Relaxed structures: I-42d CuBS2(101) on P42/nmc HfO2(001)

2 cells of CuBS2(101) on 4 of HfO2(001), with [010] along [110]; the film is strained by +1.3% and −2.1% in the plane and +0.1% along its normal. The learned potential PET-MAD placed the film on the substrate, for up to three pairs of terminations. DFT then relaxed up to 6 Å on each side of the interface, with the rest of the substrate held and the rest of the film rigid, and the same atoms of each slab alone.

The interface (20 B, 20 Cu, 28 Hf, 56 O and 40 S atoms), relaxed in r2SCAN+rVV10:
164
Lattice="3.5642 3.5642 0 -7.1284 7.1284 0 0 0 53.76" pbc="T T F"
O -1.809 3.572 6.832
O 1.755 3.572 6.832
O -5.373 7.136 6.832
O -1.809 7.136 6.832
Hf 1.76 1.789 7.777
Hf -1.805 5.354 7.777
Hf 1.76 5.354 7.777
Hf -1.805 8.918 7.777
O -0.022 1.791 8.71
O -3.586 5.355 8.71
O -0.022 5.355 8.71
O -3.586 8.92 8.71
O -1.803 3.571 9.441
O 1.761 3.571 9.441
O -5.367 7.135 9.441
O -1.803 7.135 9.441
Hf -0.024 3.565 10.415
Hf 3.54 3.565 10.415
Hf -3.588 7.129 10.415
Hf -0.024 7.129 10.415
O -0.004 1.783 11.413
O -3.569 5.347 11.413
O -0.004 5.347 11.413
O -3.569 8.911 11.413
O -1.78 3.564 12.011
O 1.784 3.565 12.011
O -5.345 7.129 12.011
O -1.78 7.129 12.011
Hf -1.782 1.782 13.025
Hf 1.782 1.782 13.025
Hf -5.346 5.346 13.025
Hf -1.782 5.346 13.025
O 0 1.782 14.063
O -3.564 5.346 14.063
O 0 5.346 14.063
O -3.564 8.911 14.063
O -1.782 3.564 14.562
O 1.782 3.564 14.562
O -5.346 7.128 14.562
O -1.782 7.128 14.562
Hf 0 0 15.601
Hf -3.564 3.564 15.601
Hf 0 3.564 15.601
Hf -3.564 7.128 15.601
O 0 1.782 16.639
O -3.564 5.346 16.639
O 0 5.346 16.639
O -3.564 8.911 16.639
O -1.782 3.564 17.139
O 1.782 3.564 17.139
O -5.346 7.128 17.139
O -1.782 7.128 17.139
Hf -1.782 1.782 18.177
Hf 1.782 1.782 18.177
Hf -5.346 5.346 18.177
Hf -1.782 5.346 18.177
O 0.002 5.585 19.15
O 0.009 1.771 19.203
O -3.545 5.39 19.197
O -3.596 8.948 19.163
O -1.685 3.646 19.811
O 1.737 3.62 19.753
O -5.354 7.056 19.8
O -1.793 7.295 19.829
Hf -3.536 3.634 20.743
Hf -3.617 10.576 20.723
Hf -3.577 7.049 20.792
Hf 0.034 3.482 20.894
O 0.115 1.614 21.748
O -2.965 5.37 21.694
O 0.198 5.425 21.717
O -3.801 8.826 21.689
O 1.709 3.485 22.47
O -1.33 3.536 22.622
O -5.163 6.819 22.599
O -1.421 7.378 22.595
Hf -1.468 5.448 23.318
Hf -5.25 8.748 23.308
Hf -1.647 1.709 23.381
Hf -5.154 5.296 23.91
O 0.101 1.295 24.302
O -3.586 8.812 24.333
O -3.133 5.537 24.442
O 0.237 5.566 24.352
Cu -2.387 6.505 25.963
Cu -0.197 1.181 26.253
S 0.273 3.306 26.466
S -1.714 8.478 26.506
Cu -1.811 3.089 27.272
Cu -3.786 8.478 27.304
S -2.455 5.186 27.83
S 2.89 3.438 27.884
B 0.96 3.542 28.18
B -4.356 5.247 28.175
S 0.59 5.388 28.689
S -4.783 7.101 28.652
B -1.209 5.773 29.238
B -6.565 7.554 29.266
S 0.45 2.323 29.601
S -1.356 7.656 29.591
Cu -1.672 2.618 30.334
Cu -3.48 7.944 30.307
S -1.635 4.804 30.875
S -3.414 10.142 30.888
Cu 1.517 3.014 31.427
Cu -3.829 4.796 31.427
S 1.232 5.113 32.206
S -4.114 6.895 32.206
B -0.676 5.233 32.52
B -6.022 7.015 32.52
S 0.71 1.69 33.067
S -1.072 7.037 33.067
B -1.096 2.09 33.608
B -2.878 7.436 33.608
S -1.216 3.997 33.918
S -2.998 9.344 33.918
Cu 2.036 2.506 34.707
Cu -3.31 4.288 34.707
S 2.041 4.698 35.243
S -3.306 6.481 35.243
Cu -0.148 4.678 35.786
Cu -5.494 6.46 35.786
S 1.349 1.432 36.565
S -0.433 6.778 36.565
B -0.558 1.552 36.878
B -2.341 6.898 36.878
S -0.954 3.355 37.426
S -2.736 8.701 37.426
B -2.761 3.755 37.966
B -4.543 9.101 37.966
S 2.466 3.88 38.276
S -2.88 5.662 38.276
Cu 0.372 4.17 39.066
Cu -4.975 5.952 39.066
S 0.376 6.363 39.602
S -4.97 8.145 39.602
Cu -0.03 0.996 40.144
Cu -1.812 6.343 40.144
S -0.315 3.096 40.923
S -2.097 8.443 40.923
B -2.223 3.216 41.237
B -4.005 8.562 41.237
S 2.728 3.238 41.785
S -2.619 5.02 41.785
B 0.912 3.643 42.314
B -4.435 5.425 42.314
S 0.79 5.542 42.629
S -4.556 7.324 42.629
Cu 0.482 0.493 43.478
Cu -1.3 5.84 43.478
S 0.476 2.71 43.94
S -1.306 8.056 43.94
Cu -1.702 2.592 44.517
Cu -3.484 7.938 44.517
S -2.034 4.68 45.278
S -3.816 10.026 45.278
B 1.355 3.164 45.601
B -3.991 4.947 45.601
B -0.684 5.598 46.093
B -6.03 7.381 46.093
S 1.032 4.93 46.27
S -4.315 6.712 46.27
S 0.817 1.886 46.9
S -0.965 7.232 46.9

The strained slab of I-42d CuBS2(101) alone (20 B, 20 Cu and 40 S atoms), relaxed in r2SCAN+rVV10:
80
Lattice="3.5642 3.5642 0 -7.1284 7.1284 0 0 0 33.6" pbc="T T F"
S 0.221 3.346 6.527
S -5.125 5.128 6.527
Cu -0.236 1.31 6.672
Cu -2.018 6.656 6.672
Cu -1.837 3.079 7.49
Cu -3.62 8.425 7.49
S 2.873 3.347 8.058
S -2.473 5.129 8.058
B 0.929 3.493 8.298
B -4.417 5.275 8.298
S 0.576 5.33 8.853
S -4.771 7.112 8.853
B -1.217 5.745 9.437
B -6.563 7.527 9.437
S 0.427 2.295 9.75
S -1.355 7.641 9.75
Cu -1.686 2.581 10.503
Cu -3.468 7.927 10.503
S -1.643 4.773 11.06
S -3.425 10.119 11.06
Cu 1.503 2.982 11.6
Cu -3.843 4.764 11.6
S 1.218 5.082 12.379
S -4.128 6.864 12.379
B -0.689 5.202 12.692
B -6.036 6.984 12.692
S 0.697 1.659 13.24
S -1.085 7.005 13.24
B -1.11 2.058 13.78
B -2.892 7.405 13.78
S -1.229 3.966 14.09
S -3.011 9.312 14.09
Cu 2.023 2.474 14.88
Cu -3.324 4.256 14.88
S 2.027 4.667 15.416
S -3.319 6.449 15.416
Cu -0.161 4.647 15.958
Cu -5.508 6.429 15.958
S 1.336 1.4 16.737
S -0.446 6.746 16.737
B -0.572 1.52 17.05
B -2.354 6.866 17.05
S -0.968 3.323 17.598
S -2.75 8.67 17.598
B -2.774 3.723 18.139
B -4.556 9.069 18.139
S 2.453 3.848 18.449
S -2.894 5.63 18.449
Cu 0.358 4.139 19.238
Cu -4.988 5.921 19.238
S 0.363 6.331 19.774
S -4.984 8.114 19.774
Cu -0.044 0.965 20.317
Cu -1.826 6.311 20.317
S -0.329 3.065 21.096
S -2.111 8.411 21.096
B -2.237 3.185 21.409
B -4.019 8.531 21.409
S 2.714 3.206 21.957
S -2.632 4.988 21.957
B 0.898 3.611 22.486
B -4.448 5.393 22.486
S 0.777 5.511 22.802
S -4.569 7.293 22.802
Cu -1.313 5.808 23.651
Cu -6.66 7.59 23.651
S 0.462 2.678 24.112
S -1.32 8.025 24.112
Cu -1.715 2.56 24.689
Cu -3.497 7.907 24.689
S -2.047 4.648 25.45
S -3.829 9.994 25.45
B 1.342 3.133 25.774
B -4.005 4.915 25.774
B -0.697 5.567 26.266
B -6.043 7.349 26.266
S 1.018 4.898 26.442
S -4.328 6.68 26.442
S 0.803 1.854 27.072
S -0.979 7.2 27.072

The interface (20 B, 20 Cu, 28 Hf, 56 O and 40 S atoms), relaxed in r2SCAN+rVV10:
164
Lattice="3.5642 3.5642 0 -7.1284 7.1284 0 0 0 53.76" pbc="T T F"
O -1.809 3.572 6.88
O 1.755 3.572 6.88
O -5.373 7.136 6.88
O -1.809 7.136 6.88
Hf 1.76 1.789 7.824
Hf -1.805 5.354 7.824
Hf 1.76 5.354 7.824
Hf -1.805 8.918 7.824
O -0.022 1.791 8.758
O -3.586 5.355 8.758
O -0.022 5.355 8.758
O -3.586 8.92 8.758
O -1.803 3.571 9.489
O 1.761 3.571 9.489
O -5.367 7.135 9.489
O -1.803 7.135 9.489
Hf -0.024 3.565 10.462
Hf 3.54 3.565 10.462
Hf -3.588 7.129 10.462
Hf -0.024 7.129 10.462
O -0.004 1.783 11.461
O -3.569 5.347 11.461
O -0.004 5.347 11.461
O -3.569 8.911 11.461
O -1.78 3.564 12.059
O 1.784 3.565 12.059
O -5.345 7.129 12.059
O -1.78 7.129 12.059
Hf -1.782 1.782 13.072
Hf 1.782 1.782 13.072
Hf -5.346 5.346 13.072
Hf -1.782 5.346 13.072
O 0 1.782 14.111
O -3.564 5.346 14.111
O 0 5.346 14.111
O -3.564 8.911 14.111
O -1.782 3.564 14.61
O 1.782 3.564 14.61
O -5.346 7.128 14.61
O -1.782 7.128 14.61
Hf 0 0 15.649
Hf -3.564 3.564 15.649
Hf 0 3.564 15.649
Hf -3.564 7.128 15.649
O 0 1.782 16.687
O -3.564 5.346 16.687
O 0 5.346 16.687
O -3.564 8.911 16.687
O -1.782 3.564 17.186
O 1.782 3.564 17.186
O -5.346 7.128 17.186
O -1.782 7.128 17.186
Hf -1.782 1.782 18.225
Hf 1.782 1.782 18.225
Hf -5.346 5.346 18.225
Hf -1.782 5.346 18.225
O -3.572 5.205 19.203
O 0.023 5.583 19.166
O -3.569 8.993 19.245
O -0.01 1.668 19.275
O -1.667 3.59 19.827
O -1.851 7.138 19.809
O 1.667 3.494 19.869
O -5.268 7.169 19.858
Hf 3.546 3.55 20.692
Hf 0.013 7.098 20.749
Hf -3.519 7.272 20.924
Hf -0.054 3.323 21.014
O -0.017 5.229 21.705
O -3.48 5.409 21.735
O -3.282 9.081 21.84
O -0.317 1.52 21.923
O -1.6 7.178 22.444
O -1.888 3.478 22.486
O 1.473 3.265 22.728
O -4.974 7.341 22.678
Hf -1.765 5.34 23.301
Hf 1.547 5.194 23.403
Hf -5.015 5.435 23.377
Hf -4.866 8.951 23.84
O -0.149 5.163 24.319
O -3.364 5.608 24.398
O -3.098 9.213 24.43
O -0.976 1.418 25.04
S 1.418 1.597 26.21
B -0.613 1.722 26.358
S -0.568 6.927 26.45
S -1.028 3.583 26.895
S -2.73 8.945 27.185
B -2.134 7.211 27.334
B -2.751 3.892 27.633
B -4.509 9.351 27.652
S 2.405 4.126 27.85
S -3.059 5.823 28.016
Cu 0.266 4.34 28.605
Cu -5.07 6.283 28.83
S 0.364 6.549 29.293
S -5.057 8.441 29.278
Cu -0.14 1.251 29.75
Cu -1.867 6.594 29.746
S -0.377 3.367 30.571
S -2.169 8.687 30.613
B -2.275 3.473 30.902
B -4.08 8.84 30.908
S 2.658 3.516 31.452
S -2.688 5.298 31.452
B 0.851 3.916 31.992
B -4.495 5.698 31.992
S 0.732 5.823 32.302
S -4.615 7.605 32.302
Cu 0.419 0.767 33.091
Cu -1.363 6.113 33.091
S 0.424 2.96 33.628
S -1.358 8.306 33.628
Cu -1.765 2.94 34.17
Cu -3.547 8.286 34.17
S -2.05 5.039 34.949
S -3.832 10.386 34.949
B 1.389 3.377 35.262
B -3.957 5.159 35.262
S 0.993 5.181 35.81
S -4.353 6.963 35.81
B -0.814 5.58 36.351
B -6.16 7.362 36.351
S 0.849 2.141 36.661
S -0.933 7.488 36.661
Cu -1.245 2.432 37.45
Cu -3.027 7.778 37.45
S -1.241 4.625 37.986
S -3.023 9.971 37.986
Cu 1.917 2.822 38.529
Cu -3.429 4.604 38.529
S 1.632 4.922 39.307
S -3.714 6.704 39.307
B -0.276 5.042 39.621
B -5.622 6.824 39.621
S 1.111 1.499 40.169
S -0.671 6.845 40.169
B -0.696 1.899 40.709
B -2.478 7.245 40.709
S -0.815 3.806 41.019
S -2.598 9.152 41.019
Cu -2.91 4.096 41.808
Cu -4.692 9.443 41.808
S 2.446 4.514 42.344
S -2.901 6.296 42.344
Cu 0.253 4.465 42.887
Cu -5.093 6.247 42.887
S -0.037 6.575 43.662
S -5.384 8.357 43.662
B -0.154 1.371 43.971
B -1.936 6.717 43.971
S -0.562 3.172 44.545
S -2.344 8.518 44.545
B -2.396 3.532 45.104
B -4.178 8.878 45.104
S 2.789 3.686 45.335
S -2.557 5.468 45.335
Cu 0.759 4.346 45.897
Cu -4.587 6.128 45.897
Cu -1.023 5.929 46.71
Cu -6.369 7.711 46.71
S -2.546 2.808 46.873
S -4.328 8.154 46.873

The strained slab of I-42d CuBS2(101) alone (20 B, 20 Cu and 40 S atoms), relaxed in r2SCAN+rVV10:
80
Lattice="3.5642 3.5642 0 -7.1284 7.1284 0 0 0 33.6" pbc="T T F"
S 1.318 1.653 6.533
S -0.464 7 6.533
S -0.982 3.635 7.173
S -2.764 8.981 7.173
B -0.308 1.92 7.346
B -2.09 7.266 7.346
B -2.746 3.962 7.829
B -4.529 9.308 7.829
S 2.341 4.131 8.159
S -3.005 5.913 8.159
Cu 0.26 4.461 8.901
Cu -5.087 6.243 8.901
S 0.355 6.644 9.491
S -4.991 8.427 9.491
Cu -0.087 1.288 9.952
Cu -1.869 6.634 9.952
S -0.367 3.395 10.787
S -2.149 8.741 10.788
B -2.27 3.517 11.109
B -4.053 8.863 11.109
S 2.674 3.551 11.653
S -2.672 5.333 11.653
B 0.867 3.951 12.194
B -4.479 5.733 12.194
S 0.748 5.858 12.504
S -4.599 7.64 12.504
Cu 0.435 0.802 13.293
Cu -1.347 6.148 13.293
S 0.44 2.995 13.829
S -1.342 8.341 13.829
Cu -1.749 2.975 14.371
Cu -3.531 8.321 14.371
S -2.033 5.074 15.15
S -3.815 10.421 15.15
B 1.405 3.412 15.464
B -3.941 5.194 15.464
S 1.009 5.215 16.012
S -4.337 6.998 16.012
B -0.797 5.615 16.552
B -6.144 7.397 16.552
S 0.865 2.176 16.862
S -0.917 7.522 16.862
Cu -1.229 2.466 17.651
Cu -3.011 7.813 17.651
S -1.225 4.659 18.188
S -3.007 10.006 18.188
Cu 1.933 2.857 18.73
Cu -3.413 4.639 18.73
S 1.648 4.957 19.509
S -3.698 6.739 19.509
B -0.26 5.077 19.822
B -5.606 6.859 19.822
S 1.127 1.534 20.37
S -0.655 6.88 20.37
B -0.68 1.933 20.911
B -2.462 7.28 20.911
S -0.799 3.841 21.221
S -2.581 9.187 21.221
Cu -2.894 4.131 22.01
Cu -4.676 9.477 22.01
S 2.462 4.549 22.545
S -2.885 6.331 22.545
Cu 0.27 4.499 23.088
Cu -5.077 6.282 23.088
S -0.021 6.61 23.863
S -5.367 8.392 23.863
B -0.138 1.405 24.173
B -1.92 6.752 24.173
S -0.546 3.207 24.746
S -2.328 8.553 24.746
B -2.379 3.567 25.306
B -4.162 8.913 25.306
S 2.805 3.721 25.537
S -2.541 5.503 25.537
Cu 0.776 4.38 26.099
Cu -4.571 6.163 26.099
Cu -1.007 5.963 26.911
Cu -6.353 7.746 26.911
S -2.53 2.843 27.074
S -4.312 8.189 27.074
